Relaxed structures: I41/amd Sn(100) on P6/mmm NdGa2(10-12)

6 cells of Sn(100) on 3 of NdGa2(10-12), with [001] along [4-2-2-3]; the film is strained by +1.4% and −4.6% in the plane and +1.7% along its normal. The learned potential PET-MAD placed the film on the substrate, for up to three pairs of terminations. DFT then relaxed up to 6 Å on each side of the interface, with the rest of the substrate held and the rest of the film rigid, and the same atoms of each slab alone.

The interface (Ga42Nd21Sn48), relaxed in r2SCAN+rVV10:
111
Lattice="4.232 8.4945 0 -8.464 8.4945 0 0 0 38.4" pbc="T T F"
Ga -6.353 8.278 7.514
Ga -2.12 8.278 7.514
Ga 2.111 8.278 7.514
Ga -0.005 0.938 8.059
Ga -4.237 9.432 8.059
Ga -0.005 9.432 8.059
Nd -4.233 6.347 8.247
Nd -0.001 6.347 8.247
Nd -4.233 14.841 8.247
Ga -0.003 3.207 9.077
Ga -4.235 11.702 9.077
Ga -0.003 11.702 9.077
Ga -2.119 4.297 9.711
Ga 2.113 4.297 9.711
Ga -2.12 12.791 9.711
Nd -6.345 9.747 10.332
Nd -2.113 9.747 10.332
Nd 2.119 9.747 10.332
Ga -6.351 6.59 10.615
Ga -2.119 6.59 10.615
Ga 2.113 6.59 10.615
Ga -4.236 7.535 11.48
Ga -0.004 7.535 11.48
Ga -4.236 16.03 11.48
Nd -4.228 4.41 12.146
Nd 0.004 4.41 12.146
Nd -4.228 12.904 12.146
Ga 0 1.146 12.815
Ga -4.232 9.64 12.815
Ga 0 9.64 12.815
Ga -2.116 2.2 13.432
Ga -6.348 10.694 13.432
Ga -2.116 10.694 13.432
Nd -6.348 7.501 14.049
Nd -2.116 7.501 14.049
Nd 2.116 7.501 14.049
Ga -2.102 4.316 14.635
Ga 2.117 4.322 14.637
Ga -2.114 12.804 14.644
Ga -4.22 5.336 15.29
Ga -4.232 13.824 15.321
Ga 0.008 5.309 15.367
Nd -0.005 2.143 15.84
Nd 0.007 10.646 15.848
Nd -4.22 10.635 15.858
Ga -4.221 7.491 16.455
Ga -0.004 7.501 16.452
Ga -4.237 15.983 16.464
Ga -2.123 8.444 17.222
Ga -6.33 8.457 17.194
Ga 2.1 8.442 17.258
Nd -2.128 5.34 17.741
Nd -2.048 13.844 17.707
Nd 2.11 5.349 17.805
Ga -2.123 2.177 18.194
Ga -6.33 10.691 18.161
Ga -2.117 10.664 18.197
Ga -4.212 11.859 18.728
Ga -0.015 3.224 18.83
Ga 0.024 11.759 18.857
Nd 0.047 0.103 19.486
Nd -0.076 8.621 19.614
Nd -4.226 8.61 19.686
Sn -0.059 5.48 20.334
Sn -4.365 5.503 20.471
Sn -3.537 13.912 20.56
Sn -6.091 11.045 21.027
Sn -2.417 11.027 21.076
Sn -0.581 2.793 21.692
Sn 0.596 11.252 21.683
Sn -2.085 7.026 21.78
Sn 2.344 5.575 21.944
Sn 2.246 8.606 21.917
Sn -6.691 8.027 22.038
Sn -4.09 9.438 23.101
Sn -1.662 13.837 23.151
Sn -2.135 5.763 24.491
Sn -0.226 3.067 24.653
Sn 1.019 5.869 24.707
Sn -0.858 8.563 24.729
Sn -7.434 8.683 24.745
Sn 2.171 8.875 24.73
Sn -2.366 11.368 24.737
Sn -5.638 11.47 24.749
Sn 0.697 11.548 24.681
Sn -4.305 14.185 24.789
Sn -4.632 7.308 25.177
Sn -0.364 3.079 27.696
Sn -2.239 5.544 27.691
Sn -5.301 5.91 27.696
Sn 1.047 5.91 27.696
Sn -7.176 8.376 27.691
Sn -0.828 8.376 27.691
Sn -3.89 8.742 27.696
Sn 2.458 8.742 27.696
Sn -5.766 11.207 27.691
Sn 0.582 11.207 27.691
Sn -2.48 11.573 27.696
Sn -4.355 14.039 27.691
Sn -0.465 2.744 30.664
Sn -5.402 5.576 30.664
Sn 0.946 5.576 30.664
Sn -2.136 5.89 30.661
Sn -3.992 8.407 30.664
Sn 2.356 8.407 30.664
Sn -7.074 8.722 30.661
Sn -0.726 8.722 30.661
Sn -2.581 11.239 30.664
Sn -5.663 11.553 30.661
Sn 0.685 11.553 30.661
Sn -4.252 14.385 30.661

The strained slab of I41/amd Sn(100) alone (Sn48), relaxed in r2SCAN+rVV10:
48
Lattice="4.232 8.4945 0 -8.464 8.4945 0 0 0 22.4" pbc="T T F"
Sn -0.372 2.902 6.835
Sn -5.31 5.734 6.835
Sn 1.038 5.734 6.835
Sn -2.072 5.941 6.832
Sn -3.899 8.566 6.835
Sn 2.449 8.566 6.835
Sn -7.009 8.772 6.832
Sn -0.661 8.772 6.832
Sn -2.488 11.397 6.835
Sn -5.599 11.604 6.832
Sn 0.75 11.604 6.832
Sn -4.188 14.435 6.832
Sn -0.33 3.058 9.74
Sn -2.116 5.78 9.736
Sn -5.268 5.89 9.74
Sn 1.08 5.89 9.74
Sn -7.053 8.611 9.736
Sn -0.705 8.611 9.736
Sn -3.857 8.722 9.74
Sn 2.491 8.722 9.74
Sn -5.643 11.443 9.736
Sn 0.705 11.443 9.736
Sn -2.446 11.553 9.74
Sn -4.232 14.274 9.736
Sn -0.285 3.184 12.69
Sn -2.16 5.65 12.685
Sn -5.222 6.016 12.69
Sn 1.126 6.016 12.69
Sn -7.097 8.482 12.685
Sn -0.749 8.482 12.685
Sn -3.811 8.847 12.69
Sn 2.537 8.847 12.69
Sn -5.687 11.313 12.685
Sn 0.661 11.313 12.685
Sn -2.401 11.679 12.69
Sn -4.276 14.145 12.685
Sn -0.386 2.85 15.658
Sn -5.323 5.681 15.658
Sn 1.025 5.681 15.658
Sn -2.058 5.996 15.655
Sn -3.913 8.513 15.658
Sn 2.435 8.513 15.658
Sn -6.995 8.828 15.655
Sn -0.647 8.828 15.655
Sn -2.502 11.344 15.658
Sn -5.584 11.659 15.655
Sn 0.764 11.659 15.655
Sn -4.174 14.491 15.655

The interface (Ga42Nd21Sn48), relaxed in r2SCAN+rVV10:
111
Lattice="4.232 8.4945 0 -8.464 8.4945 0 0 0 38.4" pbc="T T F"
Nd -2.128 3.291 7.607
Nd -6.36 11.786 7.607
Nd -2.128 11.785 7.607
Ga -6.354 8.429 8.175
Ga -2.122 8.429 8.175
Ga 2.11 8.429 8.175
Ga -0.008 1.223 8.391
Ga -4.24 9.718 8.391
Ga -0.008 9.718 8.391
Nd -4.237 6.534 9.248
Nd -0.005 6.534 9.248
Nd -4.237 15.029 9.248
Ga -0.007 3.324 9.824
Ga -4.239 11.819 9.824
Ga -0.007 11.819 9.824
Ga -2.123 4.403 10.502
Ga 2.109 4.403 10.502
Ga -2.123 12.897 10.502
Nd -6.347 9.71 11.214
Nd -2.115 9.71 11.214
Nd 2.117 9.71 11.214
Ga -6.356 6.524 11.739
Ga -2.124 6.524 11.739
Ga 2.108 6.524 11.739
Ga -4.24 7.556 12.403
Ga -0.008 7.556 12.403
Ga -4.24 16.05 12.403
Nd -4.232 4.339 13.097
Nd 0 4.339 13.097
Nd -4.232 12.833 13.097
Ga 0 1.146 13.714
Ga -4.232 9.64 13.714
Ga 0 9.64 13.714
Ga -2.116 2.2 14.332
Ga -6.348 10.694 14.332
Ga -2.116 10.694 14.332
Nd -6.353 7.473 14.881
Nd -2.11 7.482 14.877
Nd 2.115 7.464 14.861
Ga -2.117 4.332 15.531
Ga 2.122 4.332 15.525
Ga -2.113 12.819 15.554
Ga 0.007 5.343 16.211
Ga -4.234 5.378 16.166
Ga -4.226 13.844 16.215
Nd -4.233 10.654 16.748
Nd -0.015 2.162 16.757
Nd 0.009 10.667 16.776
Ga 0.041 7.574 17.173
Ga -4.277 16.062 17.196
Ga -4.22 7.517 17.317
Ga -6.354 8.539 17.878
Ga -2.095 8.565 17.904
Ga 2.106 8.458 18.193
Nd 2.118 5.342 18.629
Nd -2.076 5.433 18.6
Nd -2.133 13.941 18.677
Ga -6.351 10.7 19.037
Ga -2.135 2.256 19.124
Ga -2.084 10.745 19.087
Ga -0.006 3.397 19.631
Ga -4.23 11.903 19.634
Ga 0.029 12.071 19.645
Sn -1.482 8.014 20.606
Sn -7.008 8.162 20.565
Sn 1.973 7.587 20.987
Sn 0.115 5.343 21.529
Sn -4.297 14.063 21.51
Sn 0.369 10.071 21.634
Sn -0.641 1.521 21.652
Sn -4.441 7.426 21.714
Sn -2.854 4.965 21.762
Sn -3.266 10.179 21.762
Sn -6.122 11.379 21.843
Sn -1.649 12.744 21.849
Sn 0.553 4.905 24.495
Sn 2.039 7.651 24.502
Sn -4.854 13.018 24.487
Sn -3.429 15.809 24.463
Sn -0.735 2.007 24.564
Sn -2.76 4.303 24.607
Sn -1.342 7.274 24.563
Sn -4.275 7.738 24.591
Sn -6.217 10.048 24.613
Sn 0.054 10.009 24.558
Sn -2.898 10.625 24.643
Sn -1.458 13.483 24.659
Sn -0.948 1.596 27.507
Sn 0.462 4.427 27.507
Sn -2.6 4.793 27.512
Sn -4.475 7.259 27.507
Sn 1.873 7.259 27.507
Sn -7.537 7.624 27.512
Sn -1.189 7.624 27.512
Sn -3.064 10.09 27.507
Sn -6.127 10.456 27.512
Sn 0.221 10.456 27.512
Sn -1.654 12.922 27.507
Sn -4.716 13.287 27.512
Sn -0.846 1.942 30.477
Sn -2.701 4.458 30.48
Sn 0.565 4.773 30.477
Sn -1.291 7.29 30.48
Sn -4.373 7.605 30.477
Sn 1.975 7.605 30.477
Sn -6.228 10.121 30.48
Sn 0.12 10.121 30.48
Sn -2.962 10.436 30.477
Sn -4.817 12.953 30.48
Sn -1.551 13.268 30.477
Sn -3.407 15.784 30.48
